Relaxed structures from a DFT study of interstitial O near the interface of amorphous HfO2 on amorphous In3GaZn2O8

They can include metastable forms and reference structures, such as a clean host or a free molecule. Learned potentials proposed many of the starting structures, and made any amorphous part.

A periodic cell (Ga10Hf40In30O161Zn20), relaxed in r2SCAN:
261
Lattice="11 0 0 0 11 0 0 0 26.6804" pbc="T T T"
O 4.341 5.72 0.33
In 1.728 9.243 0.267
O 5.062 10.994 0.524
Ga 0.846 4.071 0.742
O 3.473 8.244 0.738
O 10.518 5.384 0.911
In 9.63 1.823 0.951
Zn 5.066 1.867 1.069
O 0.406 7.776 1.13
O 6.995 5.291 1.436
Zn 6.913 7.388 1.429
O 7.43 9.63 1.48
O 8.861 7.328 1.597
In 9.634 9.377 1.799
O 0.582 2.606 1.912
O 0.724 10.191 1.926
In 1.876 0.942 2.017
O 1.941 5.027 2.004
In 4.863 9.492 1.966
In 3.664 6.485 2.111
Zn 7.231 0.406 2.249
In 8.883 5.254 2.329
O 3.568 2.155 2.403
Ga 0.739 6.446 2.404
O 9.248 0.393 2.48
O 6.408 2.257 2.518
Zn 5.924 4.106 2.472
O 9.136 3.189 2.753
O 5.388 7.594 2.767
O 3.145 10.402 2.966
Zn 3.027 3.777 3.313
O 2.126 7.313 3.307
O 4.593 5.007 3.485
O 5.814 10.694 3.536
O 10.522 5.889 3.667
In 1.574 9.224 3.747
Zn 4.294 0.871 3.799
O 10.295 9.079 3.897
Zn 7.754 2.408 3.956
In 10.99 3.409 3.96
O 0.712 1.288 4.234
O 7.9 5.626 4.224
In 9.981 0.123 4.517
In 5.783 6.579 4.661
In 9.256 7.368 4.667
O 1.866 3.872 4.838
O 8.041 0.684 4.946
O 7.297 8.089 4.885
In 6.666 9.945 5.324
O 3.548 1.391 5.444
O 9.804 3.669 5.633
O 7.067 3.087 5.661
O 3.88 6.905 5.733
Ga 8.092 4.649 5.835
O 1.887 9.192 5.811
In 1.577 1.338 6.189
In 2.639 5.254 6.212
O 6.32 5.485 6.343
O 4.763 9.725 6.34
O 10.738 0.095 6.513
O 9.9 8 6.533
Ga 3.414 8.454 6.599
Ga 4.279 0.445 6.859
Zn 5.504 3.584 6.855
In 7.653 1.439 6.957
Zn 0.334 9.214 6.972
O 7.493 10.367 7.199
O 5.59 1.579 7.412
O 8.822 5.373 7.409
O 1.017 5.601 7.41
O 3.822 4.201 7.503
In 10.582 4.039 7.645
O 2.734 0.391 7.827
O 0.882 2.349 7.911
Ga 9.13 7.123 7.91
O 9.106 2.346 8.071
Zn 6.446 6.057 8.142
O 2.983 8.12 8.407
In 10.364 0.607 8.554
O 7.537 7.61 8.729
O 6.37 4.068 8.767
Zn 1.417 6.729 8.948
O 0.56 9.769 8.867
In 7.057 9.735 9.101
O 10.405 7.067 9.242
Zn 5.443 1.339 9.43
Zn 2.141 2.074 9.365
In 2.673 9.983 9.451
In 4.364 4.472 9.553
O 4.95 10.413 9.571
O 7.314 1.171 9.693
In 8.055 3.373 9.721
O 5.339 6.419 9.749
O 9.107 10.053 9.714
O 10.09 4.279 9.765
O 4.023 2.473 9.902
O 2.676 5.666 10.15
Ga 10.545 8.82 10.268
O 10.475 1.227 10.506
In 3.739 7.393 10.65
O 2.315 0.564 10.72
Ga 9.825 5.959 10.733
O 1.299 7.897 10.738
In 7 7.109 11.026
O 8.03 5.316 11.063
O 6.619 9.137 11.138
O 1.684 3.048 11.16
In 8.58 0.585 11.253
O 9.176 7.703 11.32
O 3.483 9.209 11.544
In 10.65 3.055 11.572
Ga 5.115 10.161 11.565
O 8.523 2.737 11.724
Zn 0.809 0.401 11.881
In 3.581 1.999 11.959
In 2.017 4.894 12.046
O 4.049 4.167 12.058
O 10.861 9.702 12.07
O 5.418 0.913 12.204
O 10.846 5.267 12.162
O 5.22 6.954 12.421
Zn 8.275 4.327 12.796
In 1.386 8.337 12.788
O 8.097 10.704 13.028
O 10.798 1.53 13.137
In 9.15 8.806 13.111
Ga 4.825 5.335 13.194
O 2.393 6.513 13.383
O 2.563 1.013 13.535
O 6.555 4.676 13.588
O 5.185 9.914 13.674
O 6.12 3.255 13.768
O 1.216 3.927 13.926
O 10.706 7.545 13.906
Zn 5.839 8.107 13.943
O 7.682 7.649 13.969
Hf 6.34 0.485 14.223
O 9.243 4.628 14.404
Hf 0.043 5.631 14.401
Zn 3.353 10.415 14.352
Zn 9.758 0.727 14.65
Hf 1.158 2.063 14.692
O 2.247 8.78 14.697
O 4.32 5.303 14.975
O 5.05 1.81 15.155
O 8.063 0.441 15.378
Hf 3.111 6.999 15.397
O 0.453 10.946 15.367
Zn 8.25 6.687 15.505
O 10.397 2.434 15.659
Hf 5.773 3.859 15.714
O 4.897 7.973 15.65
O 1.5 5.863 15.922
O 5.888 10.751 16.212
O 2.412 2.378 16.254
O 9.994 5.968 16.262
O 3.083 10.707 16.304
O 7.458 2.783 16.365
Hf 9.22 3.877 16.417
O 6.949 5.407 16.355
Hf 1.321 9.747 16.663
Hf 4.321 1.151 16.919
O 7.63 7.925 17.014
Hf 5.806 8.924 17.192
Hf 7.766 0.903 17.31
O 4.708 3.36 17.328
O 2.496 7.841 17.312
O 10.789 8.293 17.378
O 0.085 4.098 17.613
Hf 0.611 6.421 17.691
O 9.459 10.671 17.655
Hf 1.96 3.309 17.93
O 8.591 4.629 18.221
O 9.205 2.055 18.273
Hf 7.051 6.002 18.319
Hf 9.014 8.793 18.328
O 5.946 1.254 18.36
O 5.277 7.383 18.417
O 4.472 9.918 18.516
O 7.213 9.99 18.54
O 1.264 10.674 18.475
O 3.338 1.914 18.711
O 2.157 5.169 18.74
O 0.855 2.121 19.143
Hf 10.45 0.546 19.241
Hf 3.571 8.148 19.348
Hf 5.231 3.004 19.44
Hf 10.007 3.657 19.442
O 5.946 4.831 19.351
O 10.647 5.862 19.518
O 8.315 7.172 19.477
O 1.451 7.705 19.738
O 9.986 9.467 20
Hf 5.894 10.694 20.044
Hf 2.478 0.665 20.096
O 6.805 2.452 20.528
O 4.5 1.023 20.739
O 9.794 1.926 20.728
O 8.691 4.498 20.746
Hf 1.5 5.767 20.652
O 3.596 6.589 20.658
O 2.698 9.693 20.727
O 5.072 9.034 20.91
O 0.616 0.169 21.015
O 0.461 3.979 21.047
O 4.262 3.683 21.136
Hf 9.269 6.345 21.135
Hf 0.682 9.061 21.193
O 7.322 10.666 21.402
O 2.281 1.911 21.726
O 0.078 6.971 21.893
Hf 7.477 3.479 22.017
Hf 0.297 2.134 22.087
O 8.013 7.613 22.097
Hf 4.383 5.485 22.197
O 6.396 5.199 22.39
O 2.248 5.625 22.542
Hf 4.139 2.137 22.645
Hf 3.895 9.119 22.583
Hf 8.194 9.526 22.676
O 1.949 8.552 22.822
O 10.208 9.395 22.806
O 4.184 0.015 23.121
O 8.841 5.357 23.097
O 6.177 2.351 23.275
O 8.888 2.599 23.297
O 4.788 7.357 23.28
O 4.027 4.048 23.616
O 0.598 0.66 23.736
O 0.431 3.237 23.82
Hf 7.25 6.58 23.808
Hf 1.346 6.857 23.83
O 7.263 8.64 24.276
O 8.606 10.912 24.275
Hf 9.724 4.19 24.546
O 3.212 1.828 24.56
Hf 7.511 1.7 24.699
Hf 10.503 10.237 24.698
O 6.127 0.175 24.935
O 10.924 5.898 24.906
O 3.729 9.185 24.87
O 5.753 5.78 25.005
O 2.796 6.292 25.061
O 0.581 8.491 25.248
Hf 4.12 0.106 25.262
Hf 1.176 1.88 25.275
O 8.054 3.499 25.518
O 8.394 6.269 25.509
Hf 3.869 4.296 25.587
Hf 4.479 7.368 25.594
Hf 7.28 9.875 26.083
O 10.842 0.552 26.214
O 10.607 3.113 26.202
O 9.289 9.136 26.226
O 5.308 3.124 26.332
O 2.176 3.501 26.282
Zn 6.763 4.684 26.31
Hf 10.031 7.103 26.354
O 2.384 0.303 26.516
O 6.034 8.279 26.569
O 7.916 0.951 26.668

A periodic cell (Ga10Hf40In30O161Zn20), relaxed in r2SCAN:
261
Lattice="11 0 0 0 11 0 0 0 26.6804" pbc="T T T"
O 4.361 5.743 0.328
In 1.738 9.264 0.259
O 5.075 0.025 0.511
Ga 0.859 4.093 0.745
O 3.482 8.265 0.728
In 9.64 1.847 0.943
O 10.54 5.414 0.919
Zn 5.076 1.892 1.068
O 0.41 7.81 1.137
O 7.017 5.308 1.423
Zn 6.923 7.394 1.403
O 7.434 9.658 1.472
O 8.869 7.349 1.578
In 9.632 9.398 1.793
O 0.596 2.628 1.914
In 4.887 9.516 1.945
O 0.723 10.236 1.903
In 1.901 0.977 1.985
O 1.955 5.053 2.004
In 3.669 6.511 2.103
Zn 7.239 0.433 2.243
In 8.901 5.284 2.33
O 3.585 2.192 2.408
Zn 5.933 4.127 2.448
Ga 0.747 6.468 2.405
O 9.255 0.419 2.472
O 6.433 2.282 2.5
O 9.16 3.218 2.748
O 5.404 7.619 2.746
O 3.163 10.434 2.921
Zn 3.041 3.811 3.328
O 2.134 7.349 3.294
O 4.612 5.033 3.463
O 5.824 10.718 3.53
O 10.538 5.921 3.679
In 1.57 9.267 3.682
Zn 4.294 0.885 3.794
Zn 7.774 2.445 3.94
O 10.292 9.106 3.887
In 0.006 3.424 3.972
O 0.736 1.316 4.242
O 7.921 5.657 4.212
In 9.998 0.155 4.501
In 5.795 6.613 4.622
In 9.282 7.393 4.696
O 1.872 3.932 4.845
O 8.054 0.716 4.932
O 7.322 8.117 4.884
In 6.689 9.972 5.314
O 3.568 1.427 5.446
O 7.069 3.123 5.639
O 9.796 3.643 5.638
O 3.865 6.925 5.679
O 1.912 9.338 5.726
Ga 8.099 4.687 5.825
In 1.601 1.315 6.202
In 2.636 5.282 6.251
O 6.335 5.544 6.303
O 4.783 9.756 6.319
O 10.733 0.126 6.504
Ga 3.401 8.5 6.497
O 9.957 8.041 6.558
Zn 5.518 3.618 6.82
Ga 4.313 0.479 6.851
In 7.671 1.474 6.925
Zn 0.4 9.255 6.94
O 7.514 10.4 7.197
O 8.918 5.45 7.329
O 5.62 1.604 7.438
O 3.854 4.237 7.51
O 1.048 5.557 7.541
In 10.548 4.04 7.663
O 2.8 0.425 7.866
O 0.871 2.351 7.924
Ga 9.168 7.164 7.931
O 9.084 2.371 8.109
Zn 6.342 6.174 8.074
O 2.869 8.147 8.237
In 10.391 0.662 8.532
O 6.44 4.144 8.614
O 7.545 7.607 8.706
O 0.659 9.875 8.81
Zn 1.616 6.723 8.991
In 7.091 9.727 9.095
O 10.441 7.188 9.304
Zn 5.424 1.326 9.448
Zn 2.175 2.046 9.37
In 4.488 4.489 9.547
In 2.826 9.893 9.453
O 5.033 10.389 9.599
O 7.31 1.123 9.744
O 5.198 6.605 9.665
O 9.149 9.981 9.706
In 7.922 3.284 9.762
O 9.844 4.375 9.831
O 4.035 2.493 9.962
Ga 10.733 8.933 10.129
O 2.75 5.544 10.308
O 10.457 1.196 10.503
O 2.329 0.475 10.707
Ga 10.028 5.995 10.726
O 1.397 7.925 10.723
In 6.85 7.034 10.929
O 1.591 2.974 11.121
In 3.69 7.195 11.14
O 7.224 4.935 11.241
O 6.753 9.118 11.196
In 8.609 0.505 11.28
O 5.877 4.31 11.354
O 8.854 7.179 11.465
O 3.588 9.181 11.538
In 10.598 3.024 11.613
Ga 5.218 10.099 11.608
O 8.524 2.659 11.75
Zn 0.807 0.358 11.862
In 3.554 1.83 11.981
O 10.754 9.593 11.961
In 2.04 4.714 12.185
O 10.912 5.238 12.156
O 5.462 0.862 12.268
O 5.307 6.729 12.54
O 3.779 3.767 12.688
In 1.279 8.309 12.823
Zn 8.03 4.009 13.001
In 9.01 8.668 12.974
O 10.752 1.421 13.123
Ga 5.099 4.926 13.129
O 8.165 10.672 13.1
O 2.499 6.568 13.223
O 2.471 0.855 13.532
O 5.194 9.813 13.676
O 10.617 7.484 13.828
O 1.054 3.845 13.973
O 6.444 4.016 13.959
Zn 5.793 7.966 14.014
O 7.655 7.751 14.165
Hf 6.305 0.414 14.271
Zn 3.351 10.302 14.338
O 9.19 4.565 14.414
Hf 10.948 5.576 14.389
Zn 9.687 0.575 14.614
Hf 1.074 1.945 14.715
O 2.192 8.729 14.683
O 4.372 5.334 14.967
O 5.155 1.909 15.148
Hf 3.132 6.924 15.324
O 7.997 0.482 15.432
O 0.395 10.865 15.378
Zn 8.264 6.713 15.598
O 10.323 2.334 15.664
O 4.837 7.983 15.704
Hf 5.73 3.937 15.84
O 1.468 5.877 15.832
O 2.385 2.312 16.216
O 5.775 10.718 16.181
O 9.978 5.943 16.251
O 3.057 10.683 16.282
Hf 9.228 3.835 16.439
O 6.905 5.47 16.423
O 7.423 2.838 16.471
Hf 1.319 9.696 16.677
Hf 4.279 1.154 16.858
O 7.624 7.935 17.09
Hf 5.794 8.916 17.216
O 2.461 7.798 17.304
Hf 7.765 0.954 17.357
O 4.488 3.43 17.381
O 10.766 8.271 17.393
O 0.137 4.092 17.572
Hf 0.631 6.4 17.66
O 9.456 10.694 17.681
Hf 2.044 3.306 17.895
O 8.637 4.666 18.224
O 5.901 1.278 18.311
O 9.232 2.093 18.267
Hf 7.076 6.019 18.375
Hf 9.02 8.819 18.357
O 5.283 7.38 18.452
O 4.463 9.9 18.532
O 7.2 10.04 18.537
O 1.264 10.655 18.48
O 3.327 1.829 18.678
O 2.165 5.178 18.727
O 0.887 2.145 19.131
Hf 10.476 0.57 19.235
O 5.964 4.786 19.328
Hf 5.197 2.984 19.444
Hf 10.062 3.685 19.433
Hf 3.568 8.143 19.35
O 10.677 5.864 19.513
O 8.342 7.196 19.518
O 1.465 7.718 19.759
O 9.992 9.49 20.021
Hf 5.889 10.702 20.049
Hf 2.481 0.658 20.106
O 6.805 2.424 20.498
Hf 1.524 5.776 20.646
O 4.503 1.045 20.735
O 9.814 1.948 20.717
O 8.713 4.501 20.738
O 3.613 6.585 20.658
O 2.709 9.698 20.742
O 5.086 9.048 20.926
O 0.622 0.183 21.019
O 4.262 3.694 21.136
O 0.48 3.995 21.057
Hf 9.296 6.346 21.15
Hf 0.69 9.071 21.202
O 7.325 10.672 21.4
O 2.289 1.923 21.727
O 0.099 6.979 21.898
Hf 7.484 3.468 21.977
Hf 0.306 2.146 22.086
O 8.033 7.62 22.103
Hf 4.4 5.5 22.208
O 6.416 5.2 22.375
O 2.263 5.635 22.544
Hf 4.142 2.153 22.648
Hf 3.902 9.135 22.589
Hf 8.206 9.535 22.67
O 1.958 8.566 22.834
O 10.221 9.402 22.812
O 4.19 0.034 23.117
O 8.865 5.378 23.095
O 6.187 2.361 23.256
O 8.897 2.614 23.277
O 4.795 7.368 23.279
O 4.043 4.061 23.621
O 0.61 0.675 23.734
O 0.441 3.253 23.819
Hf 7.269 6.59 23.802
Hf 1.357 6.866 23.827
O 7.272 8.654 24.271
O 8.617 10.927 24.264
Hf 9.736 4.207 24.538
O 3.22 1.846 24.56
Hf 7.524 1.717 24.681
Hf 10.513 10.254 24.695
O 6.139 0.193 24.92
O 10.938 5.91 24.91
O 3.744 9.204 24.866
O 5.766 5.796 24.997
O 2.809 6.305 25.063
O 0.589 8.505 25.249
Hf 4.133 0.126 25.257
Hf 1.183 1.901 25.271
O 8.065 3.513 25.502
O 8.409 6.287 25.504
Hf 3.878 4.317 25.59
Hf 4.493 7.385 25.586
Hf 7.292 9.899 26.072
O 10.85 0.579 26.207
O 10.618 3.141 26.204
O 9.299 9.159 26.22
O 5.32 3.147 26.33
O 2.19 3.514 26.287
Zn 6.777 4.696 26.3
Hf 10.045 7.124 26.352
O 2.394 0.322 26.508
O 6.041 8.305 26.564
O 7.931 0.971 26.651

A periodic cell (Ga10Hf40In30O161Zn20), relaxed in r2SCAN:
261
Lattice="11 0 0 0 11 0 0 0 26.6804" pbc="T T T"
O 4.34 5.735 0.329
In 1.72 9.255 0.263
O 5.064 0.008 0.51
Ga 0.847 4.091 0.737
O 3.469 8.26 0.724
O 10.508 5.397 0.904
In 9.629 1.843 0.953
Zn 5.071 1.879 1.072
O 0.394 7.798 1.129
O 7.003 5.303 1.43
Zn 6.907 7.392 1.416
O 7.409 9.656 1.478
O 8.852 7.347 1.593
In 9.613 9.392 1.79
O 0.586 2.622 1.908
O 0.701 10.223 1.899
In 1.879 0.963 1.996
O 1.941 5.06 1.976
In 4.865 9.51 1.958
In 3.657 6.507 2.111
Zn 7.221 0.423 2.273
In 8.884 5.269 2.338
O 3.574 2.167 2.409
Ga 0.731 6.462 2.4
O 9.233 0.408 2.47
O 6.425 2.28 2.499
Zn 5.923 4.122 2.458
O 9.145 3.203 2.754
O 5.386 7.612 2.752
O 3.131 10.415 2.928
Zn 3.03 3.803 3.293
O 2.112 7.345 3.292
O 4.599 5.026 3.467
O 5.787 10.718 3.535
O 10.511 5.922 3.662
In 1.535 9.255 3.697
Zn 4.25 0.866 3.822
O 10.265 9.095 3.882
Zn 7.748 2.45 3.957
In 10.997 3.399 3.977
O 0.694 1.286 4.246
O 7.892 5.636 4.232
In 9.947 0.135 4.503
In 5.774 6.598 4.654
In 9.242 7.384 4.663
O 1.857 3.961 4.782
O 8.01 0.71 4.931
O 7.289 8.115 4.861
In 6.648 9.962 5.317
O 3.496 1.354 5.472
O 9.794 3.681 5.63
O 7.047 3.119 5.66
O 3.839 6.937 5.651
O 1.853 9.328 5.749
Ga 8.086 4.67 5.852
In 1.543 1.161 6.216
In 2.603 5.299 6.198
O 4.754 9.725 6.323
O 6.315 5.533 6.353
O 10.663 0.046 6.5
O 9.909 7.946 6.544
Ga 3.359 8.489 6.509
Ga 4.259 0.426 6.889
In 7.628 1.46 6.945
Zn 5.487 3.613 6.853
Zn 0.33 9.179 6.977
O 7.477 10.384 7.194
O 5.565 1.592 7.388
O 3.809 4.257 7.478
O 8.815 5.328 7.45
O 1.016 5.569 7.464
In 10.598 3.998 7.648
O 2.738 0.309 7.891
O 0.865 2.267 7.902
Ga 9.148 7.07 7.93
O 9.089 2.352 8.054
Zn 6.371 6.072 8.166
O 2.837 8.106 8.237
In 10.306 0.594 8.534
O 7.53 7.593 8.715
O 6.316 4.093 8.762
O 0.495 9.784 8.853
Zn 1.482 6.736 8.986
In 7.033 9.706 9.082
Zn 2.149 1.945 9.333
O 10.404 7.052 9.287
Zn 5.432 1.346 9.395
In 4.301 4.494 9.527
In 2.645 9.79 9.509
O 5 10.409 9.578
O 7.3 1.257 9.679
In 8.034 3.408 9.713
O 9.05 10.054 9.724
O 10.102 4.248 9.766
O 5.272 6.457 9.819
O 3.999 2.47 9.861
O 2.657 5.666 10.254
Ga 10.505 8.82 10.253
O 10.434 1.226 10.484
O 2.348 0.46 10.727
O 1.344 8.048 10.686
Ga 9.807 5.908 10.759
In 7.034 7.096 10.938
O 7.996 5.274 10.978
In 8.522 0.616 11.229
O 1.695 2.969 11.193
In 3.801 7.185 11.156
O 6.676 9.13 11.183
O 9.158 7.662 11.35
Ga 5.165 10.158 11.546
In 10.638 3.052 11.555
O 3.576 9.162 11.567
Zn 0.755 0.364 11.751
O 8.527 2.767 11.756
In 3.607 1.95 11.899
O 4.088 4.106 12.101
In 2.055 4.8 12.148
O 10.915 5.249 12.134
O 10.797 9.693 12.067
O 5.481 0.919 12.211
O 5.525 6.756 12.567
In 1.36 8.349 12.766
Zn 8.03 4.302 12.858
O 10.875 1.486 13.098
O 2.704 6.644 13.146
In 9.153 8.736 13.14
O 8.183 10.818 13.069
Ga 5.035 5.106 13.286
O 2.695 1.037 13.571
O 5.191 9.898 13.655
O 6.401 4.02 13.822
O 8.82 5.742 13.835
O 10.796 7.56 13.916
O 1.213 3.919 13.954
Zn 5.872 8.093 13.959
Hf 6.386 0.429 14.22
Hf 10.778 5.563 14.324
Zn 3.404 10.364 14.341
Zn 9.713 0.619 14.449
O 7.679 8.348 14.464
Hf 1.251 1.991 14.595
O 9.607 3.654 14.626
O 2.222 8.811 14.673
O 4.336 5.313 15.019
O 5.191 1.91 15.112
Hf 3.098 6.997 15.331
O 0.434 0.085 15.418
O 8.084 0.536 15.412
O 10.244 2.55 15.439
Zn 8.166 6.733 15.422
O 4.867 7.98 15.648
Hf 5.785 3.867 15.783
O 1.42 5.949 15.78
O 2.381 2.356 16.232
O 5.871 10.763 16.193
O 9.902 5.862 16.276
O 3.083 10.726 16.283
O 7.071 5.332 16.409
O 7.377 2.777 16.534
Hf 1.324 9.751 16.644
Hf 9.1 3.887 16.69
Hf 4.338 1.172 16.87
O 7.603 7.853 17.124
Hf 5.815 8.912 17.169
Hf 7.771 0.882 17.333
O 4.578 3.39 17.339
O 2.478 7.855 17.274
O 10.769 8.268 17.351
O 0.105 4.06 17.606
Hf 0.587 6.373 17.594
O 9.473 10.673 17.68
Hf 2.031 3.304 17.914
O 9.291 2.114 18.181
O 5.923 1.248 18.348
Hf 9.026 8.783 18.342
O 8.583 4.676 18.424
Hf 7.043 6.062 18.364
O 5.269 7.381 18.404
O 4.482 9.894 18.497
O 7.219 10.003 18.512
O 1.284 10.649 18.461
O 3.356 1.855 18.678
O 2.152 5.199 18.675
O 0.911 2.115 19.139
Hf 10.498 0.545 19.226
O 5.91 4.833 19.312
Hf 3.561 8.151 19.326
Hf 5.232 2.998 19.441
Hf 10.105 3.662 19.516
O 10.677 5.855 19.523
O 8.324 7.19 19.537
O 1.47 7.732 19.757
O 10.009 9.473 19.995
Hf 5.891 10.675 20.028
Hf 2.507 0.661 20.099
O 6.843 2.494 20.494
Hf 1.529 5.793 20.62
O 3.611 6.574 20.622
O 4.528 1.033 20.733
O 9.839 1.914 20.704
O 2.722 9.699 20.728
O 8.817 4.461 20.867
O 5.084 9.026 20.904
O 0.64 0.166 21.006
O 0.551 3.962 21.045
O 4.271 3.679 21.131
Hf 9.288 6.353 21.17
Hf 0.698 9.067 21.2
O 7.337 10.673 21.366
O 2.304 1.895 21.73
O 0.091 6.978 21.895
Hf 7.467 3.496 22.02
Hf 0.329 2.114 22.098
O 8.027 7.632 22.113
Hf 4.387 5.498 22.191
O 6.405 5.226 22.364
O 2.26 5.654 22.525
Hf 3.907 9.127 22.582
Hf 4.154 2.144 22.651
Hf 8.198 9.549 22.667
O 1.961 8.562 22.824
O 10.213 9.409 22.802
O 4.198 0.023 23.114
O 8.834 5.403 23.145
O 6.185 2.36 23.266
O 8.895 2.614 23.289
O 4.797 7.362 23.269
O 4.033 4.058 23.609
O 0.613 0.665 23.732
O 0.446 3.241 23.811
Hf 7.24 6.614 23.817
Hf 1.346 6.866 23.828
O 7.25 8.678 24.265
O 8.612 10.936 24.258
Hf 9.738 4.191 24.536
O 3.221 1.836 24.556
Hf 7.521 1.716 24.7
Hf 10.5 10.248 24.699
O 6.131 0.199 24.927
O 10.917 5.91 24.905
O 3.738 9.194 24.859
O 5.742 5.782 24.997
O 2.796 6.298 25.052
O 0.579 8.504 25.241
Hf 4.125 0.114 25.258
Hf 1.185 1.889 25.281
O 8.063 3.521 25.509
O 8.362 6.327 25.532
Hf 3.879 4.308 25.585
Hf 4.474 7.378 25.598
Hf 7.273 9.897 26.082
O 10.842 0.571 26.204
O 10.614 3.125 26.197
O 9.283 9.161 26.22
O 5.315 3.136 26.329
O 2.183 3.509 26.279
Zn 6.774 4.705 26.304
Hf 10.021 7.115 26.355
O 2.384 0.315 26.504
O 6.035 8.289 26.555
O 7.927 0.969 26.652
